Relaxed crystal structures

Sr3Ru4O12 (I4/mmm), relaxed in r2SCAN:
{"group": "I4/mmm", "cell": {"a": 7.796, "c": 7.73}, "sites": [["Sr", "2a", 0, 0, 0], ["Sr", "4c", 0, 0.5, 0], ["Ru", "8f", 0.25, 0.25, 0.25], ["O", "8h", 0.2788, 0.2788, 0], ["O", "16n", 0, 0.2568, 0.2126]]}

Sr3Ru4Sn13 (Pm-3n), relaxed in r2SCAN:
{"group": "Pm-3n", "cell": {"a": 9.908}, "sites": [["Sn", "2a", 0, 0, 0], ["Sr", "6d", 0.25, 0.5, 0], ["Ru", "8e", 0.25, 0.25, 0.25], ["Sn", "24k", 0, 0.2907, 0.1551]]}

SrRu2As2 (I4/mmm), relaxed in r2SCAN:
{"group": "I4/mmm", "cell": {"a": 4.165, "c": 11.463}, "sites": [["Sr", "2a", 0, 0, 0], ["Ru", "4d", 0, 0.5, 0.25], ["As", "4e", 0, 0, 0.3565]]}

SrRu2Sb2 (I4/mmm), relaxed in r2SCAN:
{"group": "I4/mmm", "cell": {"a": 4.463, "c": 11.394}, "sites": [["Sr", "2a", 0, 0, 0], ["Ru", "4d", 0, 0.5, 0.25], ["Sb", "4e", 0, 0, 0.363]]}

SrRu2P2 (I4/mmm), relaxed in r2SCAN:
{"group": "I4/mmm", "cell": {"a": 4.032, "c": 11.32}, "sites": [["Sr", "2a", 0, 0, 0], ["Ru", "4d", 0, 0.5, 0.25], ["P", "4e", 0, 0, 0.3497]]}

SrRu2Sn2 (I4/mmm), relaxed in r2SCAN:
{"group": "I4/mmm", "cell": {"a": 4.595, "c": 10.86}, "sites": [["Sr", "2a", 0, 0, 0], ["Ru", "4d", 0, 0.5, 0.25], ["Sn", "4e", 0, 0, 0.3606]]}

SrRuIn4 (Pmma), relaxed in r2SCAN:
{"group": "Pmma", "cell": {"a": 8.641, "b": 4.371, "c": 7.739}, "sites": [["Sr", "2e", 0.25, 0, 0.3897], ["Ru", "2e", 0.25, 0, 0.8104], ["In", "2a", 0, 0, 0], ["In", "2f", 0.25, 0.5, 0.0537], ["In", "4j", 0.0702, 0.5, 0.6915]]}

SrRuSn2 (Cmcm), relaxed in r2SCAN:
{"group": "Cmcm", "cell": {"a": 4.358, "b": 11.669, "c": 7.684}, "sites": [["Sr", "4c", 0, 0.0583, 0.25], ["Ru", "4c", 0, 0.7847, 0.25], ["Sn", "8f", 0, 0.3417, 0.051]]}

Sr3Ru8Sb8 (P4/mmm), relaxed in r2SCAN:
{"group": "P4/mmm", "cell": {"a": 6.259, "c": 11.5}, "sites": [["Sr", "1a", 0, 0, 0], ["Sr", "2e", 0, 0.5, 0.5], ["Ru", "8r", 0.2495, 0.2495, 0.2527], ["Sb", "2g", 0, 0, 0.3647], ["Sb", "2h", 0.5, 0.5, 0.3636], ["Sb", "4i", 0, 0.5, 0.1374]]}

SrRuSb2 (Cmcm), relaxed in r2SCAN:
{"group": "Cmcm", "cell": {"a": 4.14, "b": 12.315, "c": 7.765}, "sites": [["Sr", "4c", 0, 0.0555, 0.25], ["Ru", "4c", 0, 0.7834, 0.25], ["Sb", "8f", 0, 0.3421, 0.0427]]}

Sr8Ru15As16 (P-4m2), relaxed in r2SCAN:
{"group": "P-4m2", "cell": {"a": 8.355, "c": 11.265}, "sites": [["Sr", "4j", 0.2466, 0, 0.2473], ["Sr", "4k", 0.2473, 0.5, 0.2488], ["Ru", "1b", 0.5, 0.5, 0], ["Ru", "2g", 0, 0.5, 0.0069], ["Ru", "4h", 0.253, 0.253, 0], ["Ru", "1c", 0.5, 0.5, 0.5], ["Ru", "1d", 0, 0, 0.5], ["Ru", "2g", 0, 0.5, 0.4998], ["Ru", "4i", 0.2498, 0.2498, 0.5], ["As", "4j", 0.2369, 0, 0.9035], ["As", "4k", 0.2499, 0.5, 0.8915], ["As", "4j", 0.25, 0, 0.6086], ["As", "4k", 0.2496, 0.5, 0.6072]]}

Sr8Ru15P16 (P-4m2), relaxed in r2SCAN:
{"group": "P-4m2", "cell": {"a": 8.067, "c": 11.241}, "sites": [["Sr", "4j", 0.2457, 0, 0.2463], ["Sr", "4k", 0.2497, 0.5, 0.2499], ["Ru", "1b", 0.5, 0.5, 0], ["Ru", "2g", 0, 0.5, 0.0042], ["Ru", "4h", 0.251, 0.251, 0], ["Ru", "1c", 0.5, 0.5, 0.5], ["Ru", "1d", 0, 0, 0.5], ["Ru", "2g", 0, 0.5, 0.5002], ["Ru", "4i", 0.25, 0.25, 0.5], ["P", "4j", 0.2411, 0, 0.9082], ["P", "4k", 0.2504, 0.5, 0.8989], ["P", "4j", 0.2501, 0, 0.6007], ["P", "4k", 0.2497, 0.5, 0.6001]]}

Sr4Ru7P8 (P42/mmc), relaxed in SCAN:
{"group": "P4_2/mmc", "cell": {"a": 8.074, "c": 10.919}, "sites": [["Sr", "4l", 0.24, 0, 0.5], ["Sr", "4k", 0.2474, 0.5, 0.5], ["Ru", "2f", 0.5, 0.5, 0.25], ["Ru", "4i", 0, 0.5, 0.252], ["Ru", "8n", 0.2516, 0.2516, 0.25], ["P", "8o", 0, 0.2424, 0.3425], ["P", "8p", 0.5, 0.2511, 0.3536]]}

Sr8Ru15Sb16 (P-4m2), relaxed in SCAN:
{"group": "P-4m2", "cell": {"a": 8.899, "c": 11.173}, "sites": [["Sr", "4j", 0.25, 0, 0.2521], ["Sr", "4k", 0.2451, 0.5, 0.2462], ["Ru", "1b", 0.5, 0.5, 0], ["Ru", "2g", 0, 0.5, 0.0046], ["Ru", "4h", 0.2539, 0.2539, 0], ["Ru", "1c", 0.5, 0.5, 0.5], ["Ru", "1d", 0, 0, 0.5], ["Ru", "2g", 0, 0.5, 0.4993], ["Ru", "4i", 0.2494, 0.2494, 0.5], ["Sb", "4j", 0.2359, 0, 0.8986], ["Sb", "4k", 0.2501, 0.5, 0.8854], ["Sb", "4j", 0.2496, 0, 0.6152], ["Sb", "4k", 0.2501, 0.5, 0.6128]]}

Sr4Ru7Sb8 (C2/m), relaxed in r2SCAN:
{"group": "C2/m", "cell": {"a": 12.66, "b": 12.57, "c": 11.254, "beta": 89.85}, "sites": [["Sr", "4i", 0.1247, 0, 0.2546], ["Sr", "4i", 0.6309, 0, 0.2434], ["Sr", "8j", 0.3735, 0.2535, 0.2465], ["Ru", "4g", 0, 0.3773, 0], ["Ru", "8j", 0.2566, 0.1229, -0.0036], ["Ru", "4h", 0, 0.1246, 0.5], ["Ru", "4h", 0, 0.3739, 0.5], ["Ru", "8j", 0.2494, 0.1256, 0.5001], ["Sb", "4i", 0.1117, 0, 0.9097], ["Sb", "4i", 0.6231, 0, 0.8819], ["Sb", "8j", 0.3822, 0.2604, 0.8998], ["Sb", "4i", 0.1247, 0, 0.6171], ["Sb", "4i", 0.6246, 0, 0.6119], ["Sb", "8j", 0.3749, 0.2501, 0.616]]}

Sr4Ru7Sb8 (C2/m), relaxed in SCAN:
{"group": "C2/m", "cell": {"a": 12.614, "b": 12.522, "c": 11.085, "beta": 89.99}, "sites": [["Sr", "4i", 0.1251, 0, 0.255], ["Sr", "4i", 0.6307, 0, 0.2438], ["Sr", "8j", 0.3731, 0.253, 0.2471], ["Ru", "4g", 0, 0.3774, 0], ["Ru", "8j", 0.2563, 0.1231, 0.9959], ["Ru", "4h", 0, 0.1246, 0.5], ["Ru", "4h", 0, 0.3733, 0.5], ["Ru", "8j", 0.2495, 0.1254, 0.5004], ["Sb", "4i", 0.1119, 0, 0.9084], ["Sb", "4i", 0.6234, 0, 0.8822], ["Sb", "8j", 0.3829, 0.2611, 0.9008], ["Sb", "4i", 0.1248, 0, 0.6176], ["Sb", "4i", 0.6246, 0, 0.6117], ["Sb", "8j", 0.375, 0.2504, 0.6166]]}

Sr4Ru7Sb8 (Pmma), relaxed in r2SCAN:
{"group": "Pmma", "cell": {"a": 11.274, "b": 12.591, "c": 12.647}, "sites": [["Sr", "2e", 0.25, 0, 0.1263], ["Sr", "2e", 0.25, 0, 0.6382], ["Sr", "2f", 0.25, 0.5, 0.125], ["Sr", "2f", 0.25, 0.5, 0.6227], ["Sr", "4k", 0.25, 0.2512, 0.3708], ["Sr", "4k", 0.25, 0.2431, 0.8758], ["Ru", "4g", 0, 0.3776, 0], ["Ru", "4h", 0, 0.126, 0.5], ["Ru", "4h", 0, 0.3751, 0.5], ["Ru", "8l", 0.9983, 0.1211, 0.2522], ["Ru", "8l", 0.0026, 0.3718, 0.2467], ["Sb", "4i", 0.9119, 0, 0.1064], ["Sb", "4i", 0.8851, 0, 0.6217], ["Sb", "4j", 0.8853, 0.5, 0.1266], ["Sb", "4j", 0.8882, 0.5, 0.6271], ["Sb", "8l", 0.8863, 0.2502, 0.3748], ["Sb", "8l", 0.8976, 0.2409, 0.8824]]}

SrRu2As2 (I4/mmm), relaxed in HSE06:
{"group": "I4/mmm", "cell": {"a": 4.176, "c": 11.128}, "sites": [["Sr", "2a", 0, 0, 0], ["Ru", "4d", 0, 0.5, 0.25], ["As", "4e", 0, 0, 0.3563]]}
